Relaxed point defects in CdTeAlSb (Pmn21)

Each is one defect in a periodic cell, named by the atoms that it adds and removes. Nearby atoms may have rearranged, and its site needn't be the most stable one. Unless it was free, the lattice is the bulk crystal's, which may come from another functional.

One interstitial H atom (Al12Cd12HSb12Te12, charge +1), loosely relaxed in r2SCAN+rVV10:
49
Lattice="0 8.971 -6.3543 0 8.971 6.3543 13.2848 0 0" pbc="T T T"
Te 2.184 10.142 -4.56
Te 6.613 10.163 -4.556
Te 11.044 10.155 -4.555
Al 10.956 12.456 -3.268
Cd 6.608 7.67 -3.169
Al 2.265 12.425 -3.245
Al 6.619 12.444 -3.214
Cd 2.254 7.661 -3.149
Cd 10.976 7.672 -3.147
Sb 13.242 12.719 -1.86
Sb 4.413 3.51 -1.693
Sb 8.825 3.512 -1.69
Sb 13.26 3.473 -1.701
Sb 4.423 12.487 -1.703
Sb 8.815 12.497 -1.704
Te 4.423 7.83 -1.379
Te 8.799 7.839 -1.387
Te 13.259 7.772 -1.45
H 13.183 11.279 -0.851
Cd 13.252 1.338 0.044
Cd 4.405 1.369 0.044
Cd 8.822 1.37 0.047
Al 13.263 5.527 -0.027
Al 4.419 5.561 -0.015
Al 8.81 5.572 -0.024
Cd 4.469 10.319 -0.011
Cd 8.78 10.326 -0.018
Al 4.421 14.532 -0.013
Al 8.816 14.54 -0.012
Al 13.259 14.62 0.049
Cd 13.264 9.757 0.493
Sb 11.038 5.558 1.446
Sb 2.193 5.533 1.464
Sb 6.617 5.537 1.482
Sb 2.209 14.481 1.477
Sb 6.618 14.476 1.484
Sb 11.027 14.49 1.479
Te 6.626 10.158 1.806
Te 2.327 10.155 1.853
Te 10.913 10.159 1.855
Cd 6.617 7.674 3.218
Al 6.621 12.432 3.166
Al 2.197 12.456 3.189
Al 11.041 12.462 3.188
Cd 2.252 7.635 3.254
Cd 10.99 7.644 3.257
Te 13.264 7.847 4.943
Te 4.432 7.84 5.007
Te 8.805 7.846 5.005

One interstitial H atom (Al24Cd24HSb24Te24, charge -1), relaxed in r2SCAN+rVV10:
97
Lattice="0 8.971 -12.7085 0 -8.971 -12.7085 -13.2848 8.971 0" pbc="T T T"
Sb -6.626 5.504 -23.924
Te -2.206 1.164 -23.613
Al -6.64 3.44 -22.25
Cd -11.081 7.673 -22.251
Al -2.217 3.443 -22.24
Sb -4.436 3.403 -20.762
Sb -8.86 3.502 -20.759
Te -8.864 7.847 -20.509
Te -13.274 7.8 -20.443
Al -0.036 -3.455 -19.082
Cd -4.434 1.203 -19.085
Al -8.967 5.6 -19.122
Cd -0.005 1.319 -19.015
Cd -8.853 10.296 -19.034
Al -4.539 4.975 -18.618
Sb -2.236 -3.501 -17.584
Sb -11.126 5.468 -17.58
Sb -6.852 5.732 -17.567
H -4.759 3.612 -17.498
Sb -2.154 5.475 -17.532
Te -6.648 1.101 -17.325
Te -2.225 1.167 -17.265
Te -11.056 10.125 -17.261
Te -6.608 10.175 -17.299
Al -6.193 3.511 -16.316
Cd -2.208 -1.324 -15.876
Al -10.963 3.437 -15.85
Cd -11.07 7.628 -15.858
Al -11.019 12.401 -15.896
Cd -6.659 -1.337 -15.831
Al -2.123 3.429 -15.848
Cd -2.2 7.654 -15.846
Cd -6.708 7.792 -15.753
Sb -8.61 3.477 -14.595
Sb -13.245 3.471 -14.436
Sb -4.356 3.469 -14.392
Sb -13.199 12.4 -14.373
Sb -8.81 12.454 -14.404
Te -4.422 -1.191 -14.094
Te -0.007 -1.188 -14.088
Te -8.859 -1.145 -14.062
Te -4.423 7.8 -14.078
Te -13.274 16.765 -14.073
Te -8.918 7.797 -14.019
Cd -8.849 1.445 -12.755
Al -8.842 5.419 -12.804
Cd -0.007 -7.637 -12.689
Al -4.415 -3.46 -12.711
Al -0.001 -3.466 -12.726
Cd -4.465 1.299 -12.687
Al -4.424 5.516 -12.718
Cd -8.865 10.31 -12.66
Cd -4.424 10.283 -12.666
Al -13.263 14.479 -12.727
Al -8.834 14.514 -12.716
Cd -13.276 10.25 -12.64
Sb -11.049 5.453 -11.274
Sb -6.653 5.456 -11.258
Sb -2.204 -3.477 -11.219
Sb -2.197 5.459 -11.246
Sb -11.058 14.453 -11.232
Te -11.057 1.176 -10.957
Te -6.667 1.128 -10.919
Te -2.237 1.129 -10.915
Te -11.057 10.122 -10.877
Te -6.644 10.129 -10.903
Al -11.072 3.427 -9.559
Al -6.633 3.403 -9.567
Al -2.223 3.405 -9.558
Cd -11.056 7.593 -9.522
Cd -6.654 7.613 -9.526
Cd -2.178 7.621 -9.53
Al -11.075 12.408 -9.535
Cd -6.504 -1.335 -9.423
Cd -2.307 -1.341 -9.435
Sb -4.432 3.404 -8.056
Sb -13.278 3.468 -8.052
Sb -8.853 3.475 -8.07
Sb -0.012 3.461 -8.054
Te -4.412 7.698 -7.788
Te -13.274 7.79 -7.755
Te -8.854 7.796 -7.741
Te -4.395 -1.442 -7.577
Cd -4.409 1.134 -6.451
Al -13.277 5.531 -6.372
Al -8.856 5.52 -6.375
Al -4.439 5.46 -6.377
Cd -13.28 10.271 -6.313
Cd -8.882 10.304 -6.333
Sb -11.063 5.485 -4.874
Sb -6.644 5.495 -4.88
Te -2.231 1.148 -4.572
Te -11.07 10.139 -4.54
Al -6.602 3.445 -3.197
Al -2.188 3.412 -3.197
Cd -11.053 7.642 -3.14
Sb -4.396 3.466 -1.696

One interstitial H atom (Al24Cd24HSb24Te24, atomic moments summing to 0.4 μB), loosely relaxed in r2SCAN+rVV10:
97
Lattice="0 8.971 -12.7085 0 -8.971 -12.7085 -13.2848 8.971 0" pbc="T T T"
Sb -6.652 5.481 -23.933
Te -2.212 1.149 -23.617
Al -6.651 3.429 -22.25
Al -2.283 3.46 -22.333
Cd -11.06 7.626 -22.201
Sb -8.866 3.476 -20.771
Sb -4.434 3.475 -20.765
Te 0 -1.233 -20.444
Te -8.853 7.796 -20.432
H -13.278 11.331 -19.873
Al 0 -3.487 -19.085
Al -8.858 5.519 -19.074
Al -4.428 5.529 -19.081
Cd -4.437 1.32 -19.038
Cd -8.845 10.289 -19.038
Cd -13.278 9.954 -18.672
Sb -2.212 -3.507 -17.589
Sb -11.073 5.466 -17.589
Sb -6.641 5.479 -17.594
Sb -2.214 5.459 -17.595
Te -6.657 1.16 -17.275
Te -6.626 10.132 -17.272
Te -2.331 1.109 -17.147
Te -10.947 10.08 -17.139
Cd -6.66 -1.333 -15.869
Al -11.065 3.424 -15.892
Al -6.642 3.428 -15.906
Al -2.22 3.429 -15.88
Cd -6.625 7.638 -15.868
Cd -2.216 7.613 -15.851
Al -11.063 12.403 -15.877
Cd -2.248 -1.407 -15.793
Cd -11.038 7.562 -15.79
Sb -0.001 -5.495 -14.413
Sb -8.847 3.472 -14.414
Sb -4.437 3.487 -14.405
Sb 0 3.471 -14.409
Sb -8.845 12.46 -14.404
Te -8.859 -1.173 -14.081
Te -4.477 -1.158 -14.078
Te -0.001 -1.179 -14.079
Te -8.808 7.815 -14.077
Te -4.426 7.799 -14.08
Te 0 7.798 -14.089
Cd -0.001 -7.647 -12.68
Al 0 -3.451 -12.714
Al -4.468 -3.431 -12.744
Cd -8.853 1.32 -12.676
Cd -4.432 1.334 -12.672
Cd 0 1.319 -12.674
Al -8.815 5.539 -12.746
Al -4.427 5.529 -12.713
Al 0 5.527 -12.725
Cd -8.853 10.306 -12.672
Cd -4.434 10.292 -12.677
Al -8.857 14.501 -12.712
Sb -2.253 -3.458 -11.28
Sb -11.031 5.512 -11.282
Sb -6.631 5.48 -11.226
Sb -2.208 5.484 -11.236
Sb -11.077 14.453 -11.237
Te -11.075 1.146 -10.908
Te -6.644 1.154 -10.901
Te -2.216 1.154 -10.911
Te -11.069 10.123 -10.912
Te -6.641 10.126 -10.901
Al -2.211 3.43 -9.552
Al -11.005 3.458 -9.627
Al -11.075 12.399 -9.553
Cd -6.638 -1.338 -9.493
Cd -2.205 -1.341 -9.498
Al -6.634 3.429 -9.542
Cd -11.08 7.628 -9.499
Cd -6.646 7.633 -9.493
Cd -2.227 7.629 -9.492
Sb -0.001 -5.056 -8.39
Sb 0 3.448 -8.067
Sb -8.852 3.472 -8.06
Sb -4.419 3.478 -8.06
Te -4.421 -1.167 -7.728
Te 0.001 -1.103 -7.718
Te -8.864 7.802 -7.73
Te -4.432 7.797 -7.723
Al -8.856 5.526 -6.376
Al -4.427 5.521 -6.365
Al -13.283 5.605 -6.362
Cd -4.411 1.329 -6.323
Cd -0.001 1.344 -6.287
Cd -8.874 10.298 -6.324
Sb -11.068 5.461 -4.886
Sb -6.646 5.48 -4.886
Te -2.217 1.144 -4.534
Te -11.068 10.119 -4.535
Al -6.642 3.43 -3.197
Al -2.22 3.422 -3.184
Cd -11.069 7.615 -3.143
Sb -4.438 3.474 -1.705
